Relaxed structures from a DFT study of these cases:
- an N vacancy with added 2 H near the interface of SiO2 on GaN(1-100)
- an N vacancy near the interface of SiO2 on GaN(1-100)

They can include metastable forms and reference structures, such as a clean host or a free molecule. Learned potentials proposed many of the starting structures, and made any amorphous part.

A periodic cell (Ga80H4N79O70Si35, charge -1, net moment 2 μB), relaxed in r2SCAN:
268
Lattice="12.7344 0 0 0 10.3688 0 -0.7418 0.9081 25.2844" pbc="T T T"
N 10.839 4.722 0.548
Ga 10.861 2.744 0.626
N 1.345 4.762 0.65
N 4.543 4.842 0.595
Ga 1.358 8.055 0.605
N 10.812 9.904 0.641
N 1.426 10.044 0.572
Ga 1.36 2.808 0.653
N 7.681 4.627 0.714
Ga 7.705 8.021 0.672
Ga 10.899 7.95 0.655
Ga 4.559 2.89 0.774
Ga 4.514 8.057 0.752
N 4.587 10.018 0.79
Ga 7.694 2.708 0.933
N 7.662 9.984 0.883
Ga 12.486 0.252 1.484
Ga 12.456 5.445 1.509
N 2.942 2.246 1.643
N 12.48 2.2 1.56
Ga 6.124 5.439 1.642
Ga 9.281 5.386 1.604
Ga 2.932 5.49 1.56
N 9.3 7.331 1.616
N 2.894 7.431 1.638
N 6.119 7.38 1.646
N 12.518 7.397 1.583
Ga 9.302 0.223 1.715
Ga 2.952 0.295 1.661
N 9.356 2.165 1.726
Ga 6.109 0.275 1.808
N 6.07 2.214 1.808
Ga 12.473 2.841 3.405
N 2.929 4.827 3.395
N 9.293 4.789 3.441
N 12.468 4.802 3.357
Ga 12.49 8.032 3.416
N 12.485 9.993 3.351
Ga 9.322 2.838 3.521
Ga 2.925 2.873 3.47
N 6.105 4.816 3.471
Ga 2.907 8.042 3.47
Ga 6.115 8.017 3.489
Ga 9.3 7.995 3.454
N 9.303 9.948 3.508
N 2.925 9.999 3.461
Ga 6.103 2.869 3.584
N 6.105 9.964 3.575
Ga 1.314 0.271 4.342
N 1.322 2.225 4.348
Ga 10.902 5.441 4.343
Ga 1.32 5.451 4.324
Ga 7.719 0.248 4.433
Ga 10.917 0.247 4.358
Ga 4.498 0.269 4.423
N 4.49 2.222 4.422
N 7.722 2.204 4.425
N 10.92 2.201 4.384
Ga 7.71 5.444 4.389
Ga 4.497 5.463 4.374
N 1.322 7.401 4.372
N 4.503 7.406 4.381
N 7.71 7.387 4.392
N 10.908 7.389 4.352
Ga 1.321 2.862 6.192
Ga 4.504 2.867 6.244
Ga 10.892 2.853 6.215
N 1.324 4.814 6.16
N 4.503 4.818 6.2
N 7.701 4.807 6.212
N 10.886 4.806 6.175
Ga 1.329 8.043 6.213
Ga 4.508 8.043 6.228
Ga 7.701 8.035 6.239
Ga 10.892 8.034 6.197
N 1.323 9.998 6.17
N 4.502 9.992 6.226
N 7.704 9.984 6.244
N 10.896 9.986 6.185
Ga 7.712 2.856 6.252
Ga 2.906 0.271 7.117
Ga 6.098 0.262 7.136
Ga 9.309 0.26 7.129
Ga 12.476 0.263 7.114
N 2.906 2.223 7.111
N 6.107 2.218 7.13
N 9.305 2.215 7.142
N 12.476 2.216 7.112
Ga 9.304 5.448 7.127
Ga 2.904 5.461 7.119
Ga 6.1 5.456 7.125
Ga 12.473 5.452 7.112
N 2.919 7.41 7.133
N 6.096 7.405 7.144
N 9.305 7.398 7.116
N 12.476 7.4 7.116
Ga 2.918 2.872 8.941
Ga 12.457 2.871 8.943
N 2.9 4.822 8.944
N 6.092 4.82 8.944
N 12.464 4.817 8.937
N -0.262 9.989 8.927
N 2.915 10.005 8.927
N 6.087 9.99 8.946
N 9.292 9.996 8.945
Ga 6.11 2.87 8.966
Ga 9.289 2.861 8.988
N 9.295 4.808 8.95
Ga 6.084 8.043 9.002
Ga 9.311 8.042 8.966
Ga 12.468 8.033 8.966
Ga 2.917 8.059 8.992
N 1.32 2.229 9.812
N 4.518 2.213 9.841
N 7.709 7.393 9.845
Ga 7.681 10.643 9.842
N 7.686 2.23 9.905
N 10.883 2.216 9.877
Ga 7.7 5.441 9.87
Ga 1.305 5.485 9.879
Ga 4.494 5.47 9.866
Ga 10.882 5.452 9.902
N 1.345 7.417 9.877
N 10.88 7.394 9.885
Ga 1.328 10.638 9.852
Ga 4.494 10.619 9.877
Ga 10.895 10.627 9.866
N 4.484 7.418 9.953
Ga 1.334 2.887 11.611
Ga 4.509 2.877 11.649
N 1.356 9.999 11.637
N 7.654 10.004 11.636
Ga 10.891 2.852 11.717
N 4.486 4.83 11.668
N 7.686 4.808 11.687
N 10.871 4.789 11.714
N 1.297 4.874 11.708
Ga 0.945 8.1 11.729
Ga 7.76 8.056 11.651
N 4.482 9.979 11.682
N 10.877 10.008 11.673
Ga 7.66 2.877 11.765
Ga 4.471 8.041 11.843
Ga 11.082 8.038 11.789
N 2.913 2.234 12.485
Ga 9.27 10.616 12.527
N -0.216 2.163 12.557
N 9.28 2.181 12.58
Ga 6.093 5.414 12.61
N 6.191 7.364 12.583
Ga 6.071 10.568 12.63
N 6.06 2.17 12.716
Ga 2.909 5.477 12.672
N 9.353 7.524 12.675
Ga -0.242 10.524 12.679
Ga 2.89 10.597 12.652
Ga -0.292 5.218 12.781
Ga 9.278 5.456 12.752
N 3.093 7.373 13.134
H 9.301 2.458 13.563
O 11.907 6.715 13.705
Si 2.868 2.852 14.129
O 2.81 4.439 14.144
H 2.826 10.261 14.13
Si 0.017 2.622 14.224
O 5.985 4.452 14.162
Si 6.265 7.992 14.227
O 5.97 9.566 14.157
O 9.058 9.898 14.162
Si 5.748 2.882 14.323
O -0.223 4.187 14.298
Si 9.115 8.306 14.278
O 1.51 2.209 14.745
O 4.263 2.381 14.798
Si 3.556 7.497 14.857
O 7.724 7.673 14.854
O 5.143 7.098 14.982
O 11.683 1.768 15.113
Si 11.293 6.71 15.188
O 10.302 7.976 15.307
O 6.671 2.261 15.477
O 10.354 5.426 15.501
O 3.623 8.929 15.693
O 2.679 6.522 15.833
O -0.298 6.902 16.274
O 8.346 3.996 16.38
Si 11.569 1.981 16.705
Si 9.8 4.572 16.735
Si 7.466 2.709 16.791
O 10.767 3.331 17.015
O 8.325 1.39 17.11
O 0.309 2.181 17.322
Si 3.896 9.108 17.285
O 10.828 0.757 17.456
Si 2.75 6.388 17.456
Si 0.032 7.463 17.732
O 0.425 9.037 17.666
O 2.795 10.215 17.749
O 3.679 7.628 17.941
O 3.391 5 17.985
O 5.294 9.578 17.992
O 6.622 3.114 18.111
O 9.736 5.455 18.067
Si 9.394 0.922 18.197
O 1.291 6.529 18.157
Si 1.479 9.829 18.601
O 11.493 7.346 18.708
O 8.966 9.894 18.826
Si 0.596 2.265 18.91
O 1.808 3.249 19.167
Si 10.212 6.496 19.184
O 9.486 2.098 19.325
O 4.375 2.938 19.348
Si 3.194 4.021 19.262
O 0.915 0.753 19.375
Si 5.941 2.608 19.485
O 8.919 7.404 19.493
Si 5.629 9.883 19.571
O 6.158 1.032 19.679
O 12.044 2.833 19.7
O 1.918 8.759 19.71
Si 8.496 8.877 19.977
O 6.876 8.975 20.126
Si 10.697 2.276 20.391
O 10.694 5.708 20.506
O 4.28 9.748 20.493
O 3.153 4.838 20.652
O 6.562 3.297 20.822
O 11.02 0.795 20.905
Si 3.007 8.795 20.887
O 3.674 7.364 21.071
O 5.603 5.686 21.182
O 8.316 5.16 21.34
O 9.354 9.175 21.334
O 10.226 3.316 21.528
Si 4.018 5.88 21.502
Si 6.798 4.679 21.618
Si 9.893 4.894 21.634
O 12.034 8.908 21.833
Si 10.727 9.886 21.839
O 2.071 9.148 22.146
Si 0.589 9.261 22.794
O 10.402 5.454 23.077
O 3.562 5.716 23.065
O 0.311 10.852 23.085
O 6.688 4.662 23.237
O 10.549 10.481 23.324
O 2.604 0.917 23.813
O 8.194 11.047 23.803
O 5.404 11.081 23.857
O 8.276 6.604 23.963
O 5.63 6.841 24.114
Si 1.063 1.293 24.234
O 0.564 8.412 24.161
Si 9.715 1.062 24.29
O 0.737 2.854 24.332
Si 6.893 5.873 24.278
Si 9.863 6.423 24.252
Si 4.035 6.606 24.327
O 10.031 2.632 24.381
O 10.438 7.899 24.391
H 7.036 8.747 24.447
Si 6.838 1.165 24.528
Si 4.007 1.316 24.473
O 4.061 2.911 24.513
O 3.453 8.081 24.466
O 6.937 2.734 24.662
H 0.612 6.028 24.975

A periodic cell (Ga80H4N79O70Si35, charge -3), relaxed in r2SCAN:
268
Lattice="12.7344 0 0 0 10.3688 0 -0.7418 0.9081 25.2844" pbc="T T T"
N 10.873 4.719 0.389
Ga 10.895 2.747 0.577
N 1.385 4.774 0.649
N 4.566 4.873 0.617
Ga 10.92 7.95 0.633
Ga 1.382 8.068 0.609
N 10.837 9.907 0.62
N 1.461 10.059 0.571
Ga 1.393 2.821 0.67
N 7.695 4.639 0.674
Ga 7.723 8.041 0.666
Ga 4.586 2.915 0.798
Ga 4.539 8.091 0.794
N 4.616 10.049 0.798
Ga 7.724 2.727 0.936
N 7.688 10.011 0.871
Ga 12.511 0.26 1.486
N 12.502 2.21 1.55
Ga 9.324 5.385 1.543
Ga 12.469 5.443 1.467
Ga 2.954 5.505 1.595
N 9.321 7.335 1.587
N 12.535 7.399 1.561
Ga 9.335 0.234 1.71
Ga 2.979 0.312 1.683
N 9.396 2.178 1.707
N 2.973 2.262 1.663
Ga 6.158 5.456 1.658
N 2.914 7.449 1.652
N 6.15 7.399 1.655
Ga 6.141 0.295 1.824
N 6.105 2.234 1.818
N 12.492 4.806 3.332
N 12.516 9.993 3.349
Ga 12.5 2.846 3.406
N 2.961 4.833 3.421
N 9.328 4.795 3.402
Ga 9.324 7.993 3.438
Ga 12.516 8.028 3.408
Ga 9.358 2.845 3.515
Ga 2.955 2.88 3.499
N 6.139 4.824 3.483
Ga 2.935 8.049 3.492
Ga 6.145 8.024 3.504
N 2.959 10.006 3.478
N 9.332 9.951 3.501
Ga 6.138 2.877 3.605
N 6.137 9.974 3.585
Ga 10.929 5.439 4.338
Ga 1.339 5.451 4.34
N 10.928 7.388 4.334
Ga 10.947 0.247 4.362
Ga 1.342 0.272 4.36
Ga 7.754 0.253 4.447
N 1.346 2.228 4.362
N 4.527 2.226 4.446
N 7.763 2.211 4.437
N 10.949 2.203 4.391
Ga 7.752 5.445 4.395
Ga 4.534 5.465 4.406
N 1.346 7.402 4.375
N 4.536 7.41 4.396
N 7.741 7.389 4.392
Ga 4.531 0.273 4.452
Ga 1.353 2.86 6.216
Ga 10.924 2.855 6.23
N 1.353 4.812 6.183
N 4.545 4.815 6.235
N 7.742 4.809 6.229
N 10.914 4.806 6.183
Ga 1.364 8.036 6.224
Ga 7.723 8.033 6.242
Ga 10.913 8.03 6.181
N 1.359 9.995 6.189
N 10.924 9.987 6.191
Ga 4.541 2.865 6.277
Ga 7.751 2.857 6.275
Ga 4.543 8.039 6.251
N 4.542 9.991 6.257
N 7.736 9.986 6.26
Ga 9.342 0.264 7.146
Ga 12.508 0.263 7.126
N 2.939 2.216 7.139
N 12.505 2.216 7.136
Ga 12.499 5.447 7.141
N 2.958 7.405 7.15
N 9.324 7.396 7.102
N 12.495 7.393 7.083
Ga 2.941 0.261 7.154
Ga 6.136 0.259 7.175
N 6.15 2.217 7.167
N 9.343 2.219 7.177
Ga 9.341 5.446 7.16
Ga 2.935 5.456 7.154
Ga 6.145 5.451 7.167
N 6.13 7.402 7.173
Ga -0.243 8.028 8.923
Ga 9.32 8.043 8.942
N -0.232 9.991 8.938
Ga -0.237 2.866 8.976
Ga 2.95 2.858 8.977
Ga 6.152 2.862 9.008
Ga 9.335 2.865 9.031
N -0.243 4.806 8.976
N 2.94 4.808 8.982
N 6.152 4.815 9.001
N 9.338 4.808 8.999
Ga 2.955 8.041 9.025
Ga 6.112 8.032 9.04
N 2.956 9.992 8.97
N 6.135 9.985 8.993
N 9.328 10.003 8.966
N 1.35 7.388 9.8
N 10.884 7.377 9.791
N 1.354 2.212 9.853
N 4.555 2.192 9.873
N 10.927 2.244 9.944
Ga 7.755 5.432 9.944
Ga 1.336 5.466 9.938
Ga 4.531 5.459 9.911
N 7.745 7.386 9.871
Ga 1.358 10.615 9.892
Ga 4.534 10.597 9.93
Ga 7.731 10.643 9.889
Ga 10.933 10.653 9.88
N 7.733 2.232 9.959
Ga 10.93 5.443 9.974
N 4.525 7.41 10.019
Ga 11.127 8.023 11.64
Ga 1.359 2.894 11.658
Ga 4.535 2.866 11.675
N 4.55 4.813 11.707
Ga 0.959 7.981 11.692
Ga 7.837 8.05 11.672
N 1.378 9.932 11.667
N 4.54 9.952 11.75
N 7.735 10.002 11.694
N 10.911 10.008 11.666
Ga 7.724 2.869 11.821
Ga 10.985 2.882 11.812
N 7.789 4.81 11.803
N 10.958 4.838 11.848
N 1.317 4.869 11.778
Ga 4.562 8.008 11.947
N 2.944 2.198 12.519
N -0.152 2.048 12.621
N 9.443 7.457 12.621
Ga 9.35 10.613 12.586
N 6.101 2.161 12.731
N 9.347 2.186 12.657
Ga 6.142 5.416 12.666
Ga 2.947 5.494 12.725
N 6.327 7.362 12.674
Ga -0.21 10.401 12.657
Ga 2.912 10.544 12.691
Ga 6.134 10.556 12.674
Ga 9.377 5.482 12.791
Ga -0.209 5.53 13.039
N 3.425 7.258 13.341
H 9.357 2.47 13.639
O -0.117 9.054 13.989
Si 2.895 2.833 14.154
O 2.816 4.413 14.173
O 5.975 4.441 14.204
Si 9.382 8.192 14.239
O 6.188 9.583 14.224
O 9.399 9.793 14.194
H 2.835 10.223 14.175
Si 0.06 2.612 14.25
Si 5.763 2.865 14.321
O -0.301 4.151 14.325
Si 6.505 8.011 14.312
Si 12.209 7.561 14.506
O 9.293 5.047 14.588
O 1.546 2.215 14.814
O 4.29 2.359 14.825
O 7.983 7.69 14.902
Si 3.87 7.391 15.005
O 10.645 7.614 15.042
O 11.782 1.65 15.094
O 5.48 7.143 15.207
O 6.706 2.219 15.443
O 3.774 8.866 15.769
O 0.21 7.152 15.899
O 3.093 6.365 16.011
Si 9.315 4.655 16.133
O 10.206 3.314 16.317
Si 11.302 2.185 16.527
O 7.868 4.18 16.697
Si 7.219 2.725 16.877
O 8.144 1.47 17.253
O -0.173 2.818 17.316
O 9.812 5.713 17.269
Si 3.974 9.157 17.342
O 10.716 0.946 17.385
Si 0.191 7.502 17.461
Si 2.925 6.408 17.615
O 0.489 9.096 17.565
O 2.871 10.301 17.701
O 6.168 2.908 18.086
O 1.377 6.569 18.078
O 3.712 7.741 18.113
O 5.362 9.647 18.055
Si 9.336 1.071 18.213
O 3.556 5.102 18.343
O 11.58 7.243 18.315
Si 1.477 9.989 18.457
Si 10.193 6.481 18.628
Si 0.395 2.525 18.789
O 0.78 0.974 18.945
O 9.014 10.043 18.886
O 1.662 3.453 19.001
O 8.995 7.487 19.069
O 9.492 2.281 19.285
Si 3.097 3.979 19.418
O 4.113 2.734 19.538
Si 5.71 2.509 19.572
O 1.838 9.082 19.724
Si 5.677 9.807 19.654
Si 8.59 8.84 19.846
O 6.075 0.983 19.928
O 12.03 2.917 19.897
O 10.432 5.561 19.965
O 6.976 8.911 20.088
Si 10.616 2.382 20.448
O 4.357 9.49 20.567
O 6.403 3.395 20.749
Si 2.924 8.753 20.847
O 10.849 0.87 20.937
O 3.019 4.609 20.901
O 3.238 7.183 20.887
O 8.133 5.329 21.148
O 5.403 5.764 21.198
O 9.465 9 21.22
Si 9.733 5.053 21.339
O 10.049 3.466 21.501
Si 6.656 4.78 21.537
Si 3.807 5.85 21.541
O 12.085 8.982 21.771
Si 10.72 9.875 21.796
O 2.092 9.129 22.173
O 10.326 5.747 22.707
Si 0.603 9.296 22.793
O 3.437 5.817 23.123
O 0.33 10.888 23.087
O 6.667 4.69 23.155
O 10.526 10.424 23.296
O 2.633 0.942 23.808
O 8.206 11.072 23.786
O 8.248 6.616 23.898
O 5.426 11.125 23.852
Si 9.853 6.474 24.095
O 5.611 6.837 24.078
Si 1.095 1.316 24.244
Si 6.878 5.873 24.238
O 0.542 8.441 24.153
Si 9.741 1.048 24.269
O 10.093 2.612 24.336
O 0.775 2.879 24.337
O 10.412 7.942 24.333
Si 4.025 6.657 24.366
H 7.011 8.761 24.438
Si 6.861 1.204 24.524
Si 4.029 1.346 24.484
O 4.078 2.943 24.526
O 3.481 8.145 24.495
O 6.969 2.775 24.646
H 0.676 6.031 24.971

A periodic cell (Ga80H4N79O70Si35, charge -2, net moment 1 μB), relaxed in r2SCAN:
268
Lattice="12.7344 0 0 0 10.3688 0 -0.7418 0.9081 25.2844" pbc="T T T"
N 10.874 4.725 0.407
Ga 10.893 2.751 0.583
N 4.562 4.874 0.627
Ga 10.92 7.956 0.632
Ga 1.381 8.07 0.608
N 10.839 9.912 0.628
N 1.456 10.061 0.583
Ga 1.392 2.822 0.674
N 7.693 4.642 0.686
N 1.384 4.776 0.657
Ga 7.722 8.044 0.664
Ga 4.583 2.917 0.798
Ga 4.537 8.093 0.792
N 4.613 10.048 0.805
Ga 7.72 2.73 0.936
N 7.686 10.013 0.877
Ga 12.509 0.264 1.487
Ga 9.319 5.39 1.542
Ga 12.469 5.449 1.468
N 12.5 2.215 1.557
Ga 2.953 5.51 1.596
N 9.321 7.338 1.591
N 12.533 7.402 1.567
Ga 9.333 0.239 1.708
Ga 2.977 0.314 1.683
N 9.393 2.183 1.71
N 2.971 2.264 1.667
Ga 6.156 5.459 1.656
N 6.148 7.402 1.657
N 2.912 7.452 1.657
Ga 6.139 0.298 1.823
N 6.101 2.237 1.82
N 12.489 4.812 3.334
Ga 12.497 2.851 3.409
N 2.957 4.838 3.423
N 9.326 4.801 3.402
Ga 9.322 7.999 3.438
Ga 12.514 8.033 3.409
N 12.513 9.999 3.351
Ga 2.953 2.884 3.499
Ga 9.355 2.85 3.514
N 6.136 4.829 3.483
Ga 6.142 8.03 3.502
Ga 2.932 8.054 3.492
N 2.956 10.012 3.479
N 9.329 9.957 3.5
Ga 6.135 2.881 3.604
N 6.133 9.979 3.585
Ga 10.925 5.446 4.34
Ga 1.337 5.457 4.34
N 10.926 7.394 4.332
Ga 1.34 0.277 4.361
Ga 7.751 0.258 4.446
Ga 10.943 0.253 4.362
N 1.343 2.233 4.36
N 4.524 2.232 4.444
N 7.76 2.217 4.434
N 10.945 2.209 4.389
Ga 4.531 5.471 4.406
Ga 7.749 5.45 4.394
N 1.344 7.407 4.373
N 4.533 7.415 4.394
N 7.737 7.394 4.388
Ga 4.529 0.279 4.452
Ga 1.349 2.864 6.217
Ga 10.921 2.859 6.231
N 1.349 4.817 6.176
N 4.543 4.82 6.229
N 7.738 4.812 6.222
N 10.911 4.81 6.177
Ga 1.361 8.04 6.226
Ga 7.718 8.038 6.24
Ga 10.909 8.035 6.183
N 1.357 9.999 6.184
N 10.921 9.991 6.185
Ga 4.538 2.869 6.278
Ga 7.747 2.86 6.275
Ga 4.54 8.044 6.251
N 4.538 9.996 6.252
N 7.731 9.99 6.253
Ga 9.338 0.267 7.144
Ga 12.506 0.266 7.126
N 2.936 2.22 7.133
N 12.502 2.219 7.128
Ga 12.495 5.452 7.142
N 2.957 7.409 7.142
N 9.318 7.398 7.091
N 12.49 7.397 7.075
Ga 2.938 0.265 7.155
Ga 6.132 0.262 7.175
N 6.146 2.22 7.16
N 9.339 2.222 7.168
Ga 9.337 5.449 7.16
Ga 2.933 5.46 7.154
Ga 6.143 5.454 7.167
N 6.127 7.405 7.167
Ga -0.248 8.029 8.925
Ga 9.315 8.043 8.939
N -0.236 9.992 8.929
Ga -0.241 2.866 8.975
Ga 2.947 2.858 8.978
Ga 6.148 2.862 9.009
Ga 9.331 2.865 9.031
N -0.246 4.806 8.965
N 2.939 4.808 8.971
N 6.148 4.816 8.993
N 9.332 4.806 8.99
Ga 2.949 8.041 9.029
Ga 6.108 8.033 9.043
N 2.954 9.993 8.963
N 6.131 9.985 8.986
N 9.323 10.004 8.955
N 1.351 2.211 9.843
N 1.341 7.385 9.777
N 10.877 7.373 9.774
N 4.552 2.191 9.866
N 10.922 2.242 9.933
Ga 7.753 5.432 9.945
Ga 1.333 5.468 9.937
Ga 4.528 5.458 9.912
N 7.741 7.386 9.863
Ga 1.354 10.613 9.893
Ga 4.531 10.595 9.932
Ga 7.729 10.642 9.888
Ga 10.929 10.651 9.877
N 7.728 2.232 9.951
Ga 10.926 5.442 9.972
N 4.523 7.409 10.014
Ga 11.135 8.02 11.63
Ga 1.357 2.889 11.656
Ga 4.531 2.862 11.676
N 4.547 4.809 11.701
Ga 0.957 7.963 11.704
Ga 7.842 8.047 11.672
N 1.376 9.93 11.657
N 4.54 9.947 11.744
N 7.734 9.999 11.686
N 10.907 10.006 11.655
Ga 7.72 2.868 11.822
Ga 10.982 2.879 11.809
N 7.787 4.808 11.796
N 10.956 4.832 11.835
N 1.319 4.86 11.766
Ga 4.573 8.005 11.958
N 2.941 2.19 12.509
N -0.156 2.043 12.608
N 9.344 2.184 12.649
N 9.45 7.454 12.611
Ga -0.211 10.396 12.646
Ga 9.35 10.612 12.582
N 6.098 2.157 12.725
Ga 6.138 5.415 12.667
Ga 2.943 5.496 12.73
N 6.336 7.358 12.67
Ga 2.907 10.535 12.689
Ga 6.134 10.553 12.673
Ga 9.38 5.479 12.791
Ga -0.204 5.531 13.031
N 3.465 7.239 13.35
H 9.355 2.468 13.631
O -0.12 9.051 13.974
Si 2.886 2.824 14.147
Si 0.052 2.606 14.241
O 2.802 4.404 14.165
O 5.968 4.435 14.197
Si 9.392 8.19 14.232
O 6.195 9.577 14.217
O 9.405 9.79 14.185
H 2.846 10.209 14.172
Si 5.757 2.859 14.321
O -0.299 4.147 14.306
Si 6.516 8.006 14.314
Si 12.216 7.561 14.506
O 9.306 5.035 14.582
O 1.537 2.198 14.798
O 4.283 2.351 14.814
O 7.995 7.685 14.893
Si 3.891 7.38 15.013
O 10.652 7.609 15.034
O 11.764 1.655 15.083
O 5.502 7.138 15.216
O 6.695 2.212 15.444
O 3.789 8.857 15.771
O 0.22 7.158 15.896
O 3.112 6.353 16.014
Si 9.323 4.657 16.134
O 10.234 3.334 16.342
Si 11.316 2.188 16.53
O 7.874 4.171 16.68
Si 7.228 2.717 16.872
O 8.164 1.465 17.229
O -0.133 2.798 17.294
O 9.798 5.725 17.268
Si 3.979 9.152 17.346
O 10.732 0.957 17.401
Si 0.196 7.5 17.461
Si 2.932 6.403 17.618
O 0.488 9.095 17.57
O 2.872 10.293 17.7
O 6.194 2.898 18.096
O 1.382 6.566 18.073
O 3.717 7.736 18.118
O 5.363 9.648 18.063
Si 9.339 1.068 18.211
O 11.585 7.235 18.312
O 3.561 5.1 18.352
Si 1.48 9.986 18.461
Si 10.194 6.482 18.63
Si 0.404 2.52 18.782
O 9.016 10.039 18.879
O 0.791 0.971 18.96
O 1.662 3.455 19.02
O 8.999 7.486 19.081
O 9.47 2.269 19.299
Si 3.104 3.972 19.421
O 4.119 2.726 19.527
Si 5.717 2.504 19.576
O 1.838 9.077 19.729
Si 5.679 9.805 19.662
Si 8.591 8.842 19.847
O 6.077 0.98 19.944
O 12.015 2.919 19.864
O 10.434 5.562 19.97
O 6.979 8.91 20.096
Si 10.614 2.382 20.44
O 4.359 9.482 20.577
O 6.394 3.398 20.76
Si 2.925 8.749 20.849
O 10.863 0.876 20.946
O 3.042 4.595 20.911
O 3.229 7.177 20.9
O 8.139 5.326 21.165
O 5.412 5.779 21.214
O 9.464 9.01 21.225
Si 9.739 5.05 21.341
O 10.061 3.464 21.505
Si 6.658 4.782 21.542
Si 3.814 5.846 21.544
O 12.083 8.979 21.781
Si 10.722 9.879 21.795
O 2.094 9.129 22.179
O 10.325 5.74 22.722
Si 0.604 9.292 22.794
O 3.446 5.81 23.131
O 0.324 10.883 23.099
O 6.667 4.698 23.167
O 10.526 10.424 23.302
O 2.627 0.939 23.822
O 8.208 11.075 23.797
O 8.25 6.625 23.925
O 5.423 11.121 23.863
Si 9.856 6.476 24.099
O 5.612 6.848 24.105
Si 1.089 1.315 24.248
Si 6.877 5.879 24.243
O 0.544 8.439 24.161
Si 9.744 1.052 24.269
O 10.095 2.617 24.349
O 0.77 2.877 24.349
O 10.423 7.939 24.345
Si 4.023 6.656 24.368
H 7.02 8.768 24.438
Si 6.859 1.205 24.526
Si 4.027 1.345 24.487
O 4.075 2.941 24.532
O 3.47 8.141 24.504
O 6.965 2.776 24.651
H 0.674 6.031 24.978
